Relaxed structures: Pmn21 Ag3PSe4(010) on F-43m AlP(111)A

2 cells of Ag3PSe4(010) on 8 of AlP(111)A, with [100] along [10-1]; the film is strained by −1.8% and −3.1% in the plane and +2.8% along its normal. The learned potential PET-MAD placed the film on the substrate, for up to three pairs of terminations. DFT then relaxed up to 6 Å on each side of the interface, with the rest of the substrate held and the rest of the film rigid, and the same atoms of each slab alone.

The interface (48 Ag, 56 Al, 72 P and 64 Se atoms), relaxed in r2SCAN+rVV10:
240
Lattice="7.7267 0 0 0 13.383 0 0 0 64" pbc="T T F"
Al 1.93 1.121 7.14
Al 5.793 7.813 7.14
P 1.929 5.578 7.867
P 5.792 12.269 7.867
P 0.089 2.178 8.034
P 3.769 2.177 8.038
P 5.794 5.691 8.035
P 3.953 8.87 8.034
P 7.632 8.869 8.038
P 1.931 12.382 8.035
Al 5.791 3.353 8.558
Al 1.928 10.044 8.558
Al 1.93 3.514 8.913
Al 0.143 6.61 8.914
Al 3.718 6.61 8.912
Al 5.793 10.206 8.913
Al 4.007 13.301 8.914
Al 7.581 13.302 8.912
P 5.795 3.346 11.026
P 1.932 10.038 11.026
P 1.932 3.352 11.252
P 0.006 6.689 11.253
P 3.858 6.688 11.252
P 5.796 10.043 11.252
P 3.869 13.38 11.253
P 7.721 13.38 11.252
Al 1.932 1.115 11.976
Al 5.795 1.115 11.976
Al 0 4.461 11.976
Al 3.863 4.461 11.976
Al 1.932 7.807 11.976
Al 5.795 7.807 11.976
Al 0 11.152 11.976
Al 3.863 11.152 11.976
P 1.932 1.115 14.342
P 5.795 1.115 14.342
P 0 4.461 14.342
P 3.863 4.461 14.342
P 1.932 7.807 14.342
P 5.795 7.807 14.342
P 0 11.152 14.342
P 3.863 11.152 14.342
Al 0 2.231 15.13
Al 3.863 2.231 15.13
Al 1.932 5.576 15.13
Al 5.795 5.576 15.13
Al 0 8.922 15.13
Al 3.863 8.922 15.13
Al 1.932 12.268 15.13
Al 5.795 12.268 15.13
P 0 2.231 17.496
P 3.863 2.231 17.496
P 1.932 5.576 17.496
P 5.795 5.576 17.496
P 0 8.922 17.496
P 3.863 8.922 17.496
P 1.932 12.268 17.496
P 5.795 12.268 17.496
Al 0 0 18.285
Al 3.863 0 18.285
Al 1.932 3.346 18.285
Al 5.795 3.346 18.285
Al 0 6.691 18.285
Al 3.863 6.691 18.285
Al 1.932 10.037 18.285
Al 5.795 10.037 18.285
P 0 0 20.651
P 3.863 0 20.651
P 1.932 3.346 20.651
P 5.795 3.346 20.651
P 0 6.691 20.651
P 3.863 6.691 20.651
P 1.932 10.037 20.651
P 5.795 10.037 20.651
Al 1.932 1.115 21.439
Al 5.795 1.115 21.439
Al 0 4.461 21.439
Al 3.863 4.461 21.439
Al 1.932 7.807 21.439
Al 5.795 7.807 21.439
Al 0 11.152 21.439
Al 3.863 11.152 21.439
P 1.936 1.129 23.798
P 5.794 1.112 23.79
P 3.871 4.488 23.815
P 7.719 4.486 23.8
P 1.932 7.797 23.805
P 5.765 7.816 23.809
P 0.008 11.149 23.828
P 3.841 11.154 23.818
Al 7.722 2.249 24.56
Al 3.874 2.253 24.553
Al 1.928 5.577 24.635
Al 5.798 5.602 24.649
Al 3.837 8.922 24.648
Al 7.718 8.893 24.569
Al 1.922 12.305 24.622
Al 5.788 12.265 24.584
P 0.017 2.177 26.87
P 7.704 8.866 26.946
P 5.866 12.248 26.93
P 3.881 2.244 26.953
P 2.004 5.575 26.99
P 5.805 5.588 27.024
P 3.818 8.914 27.009
P 1.915 12.286 27.048
Al 3.926 13.32 27.293
Al 1.854 3.359 27.518
Al 5.905 3.36 27.5
Al 5.737 10.044 27.51
Al 0.052 6.575 27.576
Al 1.917 10.045 27.574
Ag 7.683 0.029 27.987
Ag 3.904 6.697 27.98
Ag 2.276 13.322 29.561
Se 5.86 3.052 29.934
Se 1.899 3.022 29.97
Se 1.721 9.739 30.012
Se 5.696 9.886 29.969
Se 0.273 6.224 30.337
Ag 5.649 7.183 30.297
P 0.009 3.99 30.677
Se 7.513 12.944 30.672
P 7.604 10.745 30.822
Ag 3.951 4.463 31.098
Ag 3.61 11.155 31.215
Se 4.13 0.311 31.388
Se 3.384 6.986 31.444
Se 7.635 3.27 32.768
Se 7.599 9.857 32.844
Ag 7.551 7.056 32.935
Ag 7.604 0.485 33.107
P 3.74 1.106 33.451
Se 3.754 3.32 33.539
P 3.732 7.794 33.488
Se 3.756 10.009 33.612
Ag 1.496 4.631 34.221
Ag 6.009 4.629 34.234
Ag 1.496 11.322 34.221
Ag 6.009 11.321 34.234
Se 5.502 0.444 34.667
Se 1.963 0.466 34.653
Se 5.502 7.135 34.667
Se 1.963 7.157 34.653
Se 1.643 3.796 36.78
Se 5.83 3.803 36.802
Se 1.643 10.488 36.78
Se 5.83 10.494 36.802
Ag 2.141 1.293 37.224
Ag 5.35 1.274 37.226
Ag 2.141 7.985 37.224
Ag 5.35 7.966 37.226
P 7.606 4.454 37.978
Se 7.614 6.671 37.985
P 7.606 11.145 37.978
Se 7.614 13.363 37.985
Ag 3.713 4.043 38.336
Ag 3.713 10.734 38.336
Se 3.735 0.078 38.868
Se 3.735 6.769 38.868
Se 7.607 3.427 39.954
Se 7.607 10.118 39.954
Ag 7.573 0.693 40.485
Ag 7.573 7.385 40.485
P 3.739 1.105 40.842
Se 3.755 3.323 40.833
P 3.739 7.797 40.842
Se 3.755 10.015 40.833
Ag 1.496 4.631 41.59
Ag 6.009 4.629 41.603
Ag 1.496 11.322 41.59
Ag 6.009 11.321 41.603
Se 5.502 0.444 42.036
Se 1.963 0.466 42.022
Se 5.502 7.135 42.036
Se 1.963 7.157 42.022
Se 1.643 3.796 44.148
Se 1.643 10.488 44.148
Se 5.83 3.803 44.171
Se 5.83 10.494 44.171
Ag 2.141 1.293 44.593
Ag 5.35 1.274 44.595
Ag 2.141 7.985 44.593
Ag 5.35 7.966 44.595
P 7.606 4.454 45.347
P 7.606 11.145 45.347
Se 7.614 6.671 45.354
Se 7.614 13.363 45.354
Ag 3.713 4.043 45.705
Ag 3.713 10.734 45.705
Se 3.735 0.078 46.236
Se 3.735 6.769 46.236
Se 7.607 3.427 47.323
Se 7.607 10.118 47.323
Ag 7.573 0.693 47.853
Ag 7.573 7.385 47.853
P 3.739 1.105 48.21
Se 3.755 3.323 48.202
P 3.739 7.797 48.21
Se 3.755 10.015 48.202
Ag 1.496 4.631 48.959
Ag 6.009 4.629 48.972
Ag 1.496 11.322 48.959
Ag 6.009 11.321 48.972
Se 5.502 0.444 49.405
Se 1.963 0.466 49.391
Se 5.502 7.135 49.405
Se 1.963 7.157 49.391
Se 1.643 3.796 51.517
Se 5.83 3.803 51.54
Se 1.643 10.488 51.517
Se 5.83 10.494 51.54
Ag 2.141 1.293 51.961
Ag 5.35 1.274 51.964
Ag 2.141 7.985 51.961
Ag 5.35 7.966 51.964
Se 7.61 0 52.697
P 7.607 4.469 52.666
Se 7.61 6.692 52.697
P 7.607 11.161 52.666
Ag 3.73 4.005 53.158
Ag 3.73 10.697 53.158
Se 3.738 0.134 53.694
Se 3.738 6.825 53.694
Se 7.602 3.426 54.629
Se 7.602 10.118 54.629
Ag 7.612 0.682 55.235
Ag 7.612 7.374 55.235
P 3.741 1.174 55.698
Se 3.739 3.397 55.703
Ag 1.564 4.997 55.739
Ag 5.915 5.001 55.731
P 3.741 7.866 55.698
Se 3.739 10.088 55.703
Ag 1.564 11.689 55.739
Ag 5.915 11.693 55.731
Se 1.971 0.537 56.886
Se 5.515 0.542 56.879
Se 1.971 7.229 56.886
Se 5.515 7.233 56.879

The strained slab of Pmn21 Ag3PSe4(010) alone (48 Ag, 16 P and 64 Se atoms), relaxed in r2SCAN+rVV10:
128
Lattice="7.7267 0 0 0 13.383 0 0 0 40.96" pbc="T T F"
Se 1.65 3.935 6.698
Se 5.81 3.934 6.698
Se 1.65 10.626 6.697
Se 5.809 10.627 6.698
Ag 2.031 1.677 7.824
Ag 5.423 1.678 7.822
Ag 2.03 8.368 7.824
Ag 5.423 8.37 7.821
Se 7.592 0.081 7.896
P 7.593 4.541 7.882
Se 7.591 6.772 7.896
P 7.593 11.232 7.881
Ag 3.729 4.04 8.312
Ag 3.728 10.731 8.312
Se 3.729 0.096 8.942
Se 3.729 6.788 8.942
Se 7.596 3.515 9.888
Se 7.596 10.208 9.888
Ag 7.575 0.689 10.444
Ag 7.576 7.387 10.443
P 3.727 1.153 10.894
Se 3.739 3.379 10.86
P 3.727 7.845 10.894
Se 3.739 10.07 10.86
Ag 1.483 4.67 11.605
Ag 5.996 4.668 11.618
Ag 1.483 11.361 11.605
Ag 5.996 11.36 11.618
Se 1.95 0.504 12.037
Se 1.95 7.196 12.037
Se 5.489 0.483 12.051
Se 5.489 7.174 12.051
Se 1.63 3.835 14.164
Se 5.817 3.842 14.186
Se 1.63 10.527 14.164
Se 5.817 10.533 14.186
Ag 2.128 1.332 14.608
Ag 5.338 1.313 14.61
Ag 2.128 8.024 14.608
Ag 5.338 8.005 14.61
Se 7.601 0.019 15.369
P 7.593 4.493 15.362
Se 7.601 6.71 15.369
P 7.593 11.184 15.362
Ag 3.7 4.082 15.72
Ag 3.7 10.773 15.72
Se 3.722 0.117 16.252
Se 3.722 6.808 16.252
Se 7.594 3.465 17.338
Se 7.594 10.157 17.338
Ag 7.56 0.732 17.869
Ag 7.56 7.424 17.869
P 3.726 1.144 18.226
Se 3.743 3.362 18.218
P 3.726 7.836 18.226
Se 3.743 10.054 18.218
Ag 1.483 4.67 18.974
Ag 5.996 4.668 18.987
Ag 1.483 11.361 18.974
Ag 5.996 11.36 18.987
Se 1.95 0.504 19.406
Se 5.489 0.483 19.42
Se 1.95 7.196 19.406
Se 5.489 7.174 19.42
Se 1.63 3.835 21.533
Se 1.63 10.527 21.533
Se 5.817 3.842 21.555
Se 5.817 10.533 21.555
Ag 2.128 1.332 21.977
Ag 5.338 1.313 21.979
Ag 2.128 8.024 21.977
Ag 5.338 8.005 21.979
Se 7.601 0.019 22.738
P 7.593 4.493 22.731
Se 7.601 6.71 22.738
P 7.593 11.184 22.731
Ag 3.7 4.082 23.089
Ag 3.7 10.773 23.089
Se 3.722 0.117 23.621
Se 3.722 6.808 23.621
Se 7.594 3.465 24.707
Se 7.594 10.157 24.707
Ag 7.56 0.732 25.238
Ag 7.56 7.424 25.238
P 3.726 1.144 25.595
Se 3.743 3.362 25.586
P 3.726 7.836 25.595
Se 3.743 10.054 25.586
Ag 1.483 4.67 26.343
Ag 1.483 11.361 26.343
Ag 5.996 4.668 26.356
Ag 5.996 11.36 26.356
Se 1.95 0.504 26.775
Se 5.489 0.483 26.789
Se 1.95 7.196 26.775
Se 5.489 7.174 26.789
Se 1.63 3.835 28.901
Se 5.817 3.842 28.924
Se 1.63 10.527 28.901
Se 5.817 10.533 28.924
Ag 2.128 1.332 29.346
Ag 5.338 1.313 29.348
Ag 2.128 8.024 29.346
Ag 5.338 8.005 29.348
Se 7.597 0.039 30.081
P 7.594 4.508 30.051
Se 7.597 6.731 30.081
P 7.594 11.2 30.051
Ag 3.717 4.044 30.542
Ag 3.717 10.736 30.542
Se 3.725 0.172 31.078
Se 3.725 6.864 31.078
Se 7.589 3.465 32.013
Se 7.589 10.156 32.013
Ag 7.599 0.721 32.619
Ag 7.599 7.413 32.619
P 3.728 1.213 33.082
Se 3.726 3.436 33.087
Ag 1.551 5.036 33.123
Ag 5.902 5.04 33.115
P 3.728 7.904 33.082
Se 3.726 10.127 33.087
Ag 1.551 11.727 33.123
Ag 5.902 11.731 33.115
Se 1.958 0.576 34.27
Se 5.502 0.581 34.263
Se 1.958 7.268 34.27
Se 5.502 7.272 34.263

The interface (48 Ag, 56 Al, 72 P and 64 Se atoms), relaxed in r2SCAN+rVV10:
240
Lattice="7.7267 0 0 0 13.383 0 0 0 64" pbc="T T F"
P 3.901 2.259 7.027
P 7.685 2.257 7.026
P 5.793 5.533 7.025
P 3.822 8.949 7.026
P 0.037 8.951 7.027
P 1.93 12.225 7.025
Al 0.399 0.234 8.018
Al 3.464 0.234 8.019
Al 1.93 2.893 8.019
Al 5.794 3.351 7.986
Al 4.262 6.926 8.018
Al 7.328 6.926 8.019
Al 5.794 9.584 8.019
Al 1.931 10.042 7.986
P 1.931 3.374 10.337
P 0.021 6.683 10.339
P 3.843 6.683 10.336
P 5.795 10.065 10.337
P 3.884 13.375 10.339
P 7.707 13.375 10.336
P 5.795 3.35 10.364
P 1.932 10.041 10.364
Al 1.932 1.119 11.132
Al 5.796 1.139 11.125
Al 3.88 4.456 11.125
Al 7.71 4.455 11.125
Al 1.932 7.83 11.125
Al 5.795 7.811 11.132
Al 0.017 11.147 11.125
Al 3.846 11.146 11.125
P 1.932 1.115 13.498
P 5.795 1.115 13.498
P 0 4.461 13.498
P 3.863 4.461 13.498
P 1.932 7.807 13.498
P 5.795 7.807 13.498
P 0 11.152 13.498
P 3.863 11.152 13.498
Al 0 2.231 14.287
Al 3.863 2.231 14.287
Al 1.932 5.576 14.287
Al 5.795 5.576 14.287
Al 0 8.922 14.287
Al 3.863 8.922 14.287
Al 1.932 12.268 14.287
Al 5.795 12.268 14.287
P 0 2.231 16.653
P 3.863 2.231 16.653
P 1.932 5.576 16.653
P 5.795 5.576 16.653
P 0 8.922 16.653
P 3.863 8.922 16.653
P 1.932 12.268 16.653
P 5.795 12.268 16.653
Al 0 0 17.441
Al 3.863 0 17.441
Al 1.932 3.346 17.441
Al 5.795 3.346 17.441
Al 0 6.691 17.441
Al 3.863 6.691 17.441
Al 1.932 10.037 17.441
Al 5.795 10.037 17.441
P 0 0 19.807
P 3.863 0 19.807
P 1.932 3.346 19.807
P 5.795 3.346 19.807
P 0 6.691 19.807
P 3.863 6.691 19.807
P 1.932 10.037 19.807
P 5.795 10.037 19.807
Al 1.932 1.115 20.596
Al 5.795 1.115 20.596
Al 0 4.461 20.596
Al 3.863 4.461 20.596
Al 1.932 7.807 20.596
Al 5.795 7.807 20.596
Al 0 11.152 20.596
Al 3.863 11.152 20.596
P 5.815 1.096 22.945
P 3.822 11.167 22.925
P 1.931 1.164 22.955
P 0.003 4.477 23.014
P 3.872 4.476 22.994
P 1.912 7.743 22.973
P 5.794 7.797 22.961
P 0.014 11.154 22.967
Al 3.835 8.927 23.648
Al 3.904 2.228 23.72
Al 0.003 8.914 23.73
Al 5.77 12.237 23.707
Al 7.709 2.239 23.779
Al 5.792 5.585 23.823
Al 1.928 12.331 23.759
Al 1.949 5.534 23.889
P 3.776 8.918 25.963
P 5.665 12.165 26.043
P 3.977 2.234 26.06
P 0.024 8.921 26.116
P 1.935 12.413 26.109
P 7.678 2.184 26.157
P 5.75 5.593 26.255
P 1.987 5.436 26.395
Al 0.03 6.668 26.687
Al 5.715 9.926 26.797
Al 1.949 10.167 26.794
Al 7.562 13.292 26.88
Al 1.983 3.035 26.984
Al 5.822 3.333 27.027
Al 3.844 6.841 27.05
Al 3.89 0.121 27.152
P 5.849 13.209 28.74
Se 2.267 1.591 28.95
Se 1.748 10.581 29.078
Se 5.348 9.357 29.181
P 3.853 7.649 29.252
Ag 4.009 11.738 29.381
Ag 0.659 12.901 29.361
Se 5.39 3.396 29.455
Ag 4.921 5.804 30.439
Se 7.334 6.564 30.551
Ag 1.588 3.421 30.773
P 7.385 8.738 30.767
P 6.995 2.574 30.915
Se 6.184 0.381 30.967
Ag 2.281 8.695 30.957
Ag 3.709 1.641 31.459
Se 2.604 5.652 31.635
Se 2.485 12.641 31.644
Se 6.327 9.391 32.652
Se 6.306 3.128 32.956
Ag 6.376 5.875 33.038
Ag 6.395 11.997 33.201
Se 2.546 9.427 33.465
Se 2.493 2.672 33.629
P 2.527 11.678 33.597
P 2.532 4.909 33.691
Ag 0.28 1.463 34.35
Ag 0.28 8.155 34.35
Ag 4.793 1.464 34.363
Ag 4.793 8.156 34.363
Se 0.747 5.628 34.782
Se 4.286 5.65 34.796
Se 0.747 12.32 34.782
Se 4.286 12.341 34.796
Se 0.427 2.297 36.908
Se 4.614 2.291 36.931
Se 0.427 8.989 36.908
Se 4.614 8.982 36.931
Ag 0.925 4.801 37.352
Ag 4.134 4.82 37.355
Ag 0.925 11.492 37.352
Ag 4.134 11.511 37.355
P 6.39 1.64 38.107
Se 6.398 6.114 38.114
P 6.39 8.331 38.107
Se 6.398 12.806 38.114
Ag 2.497 2.051 38.465
Ag 2.497 8.743 38.465
Se 2.519 6.016 38.996
Se 2.519 12.707 38.996
Se 6.391 2.667 40.083
Se 6.391 9.359 40.083
Ag 6.357 5.401 40.613
Ag 6.357 12.092 40.613
Se 2.539 2.77 40.962
P 2.523 4.988 40.97
Se 2.539 9.462 40.962
P 2.523 11.68 40.97
Ag 0.28 1.463 41.719
Ag 4.793 1.464 41.732
Ag 0.28 8.155 41.719
Ag 4.793 8.156 41.732
Se 0.747 5.628 42.151
Se 4.286 5.65 42.165
Se 0.747 12.32 42.151
Se 4.286 12.341 42.165
Se 0.427 2.297 44.277
Se 4.614 2.291 44.3
Se 0.427 8.989 44.277
Se 4.614 8.982 44.3
Ag 0.925 4.801 44.721
Ag 4.134 4.82 44.724
Ag 0.925 11.492 44.721
Ag 4.134 11.511 44.724
P 6.39 1.64 45.476
Se 6.398 6.114 45.483
P 6.39 8.331 45.476
Se 6.398 12.806 45.483
Ag 2.497 2.051 45.834
Ag 2.497 8.743 45.834
Se 2.519 6.016 46.365
Se 2.519 12.707 46.365
Se 6.391 2.667 47.452
Se 6.391 9.359 47.452
Ag 6.357 5.401 47.982
Ag 6.357 12.092 47.982
Se 2.539 2.77 48.331
P 2.523 4.988 48.339
Se 2.539 9.462 48.331
P 2.523 11.68 48.339
Ag 0.28 1.463 49.088
Ag 4.793 1.464 49.101
Ag 0.28 8.155 49.088
Ag 4.793 8.156 49.101
Se 0.747 5.628 49.519
Se 4.286 5.65 49.534
Se 0.747 12.32 49.519
Se 4.286 12.341 49.534
Se 0.427 2.297 51.646
Se 0.427 8.989 51.646
Se 4.614 2.291 51.668
Se 4.614 8.982 51.668
Ag 0.925 4.801 52.09
Ag 4.134 4.82 52.093
Ag 0.925 11.492 52.09
Ag 4.134 11.511 52.093
P 6.391 1.625 52.795
Se 6.394 6.093 52.826
P 6.391 8.316 52.795
Se 6.394 12.785 52.826
Ag 2.514 2.088 53.287
Ag 2.514 8.78 53.287
Se 2.522 5.96 53.822
Se 2.522 12.652 53.822
Se 6.386 2.668 54.758
Se 6.386 9.359 54.758
Ag 6.396 5.412 55.364
Ag 6.396 12.103 55.364
Se 2.523 2.697 55.832
P 2.525 4.92 55.827
Se 2.523 9.388 55.832
P 2.525 11.611 55.827
Ag 0.348 1.097 55.868
Ag 4.699 1.093 55.86
Ag 0.348 7.788 55.868
Ag 4.699 7.784 55.86
Se 0.755 5.556 57.014
Se 4.299 5.552 57.008
Se 0.755 12.248 57.014
Se 4.299 12.244 57.008
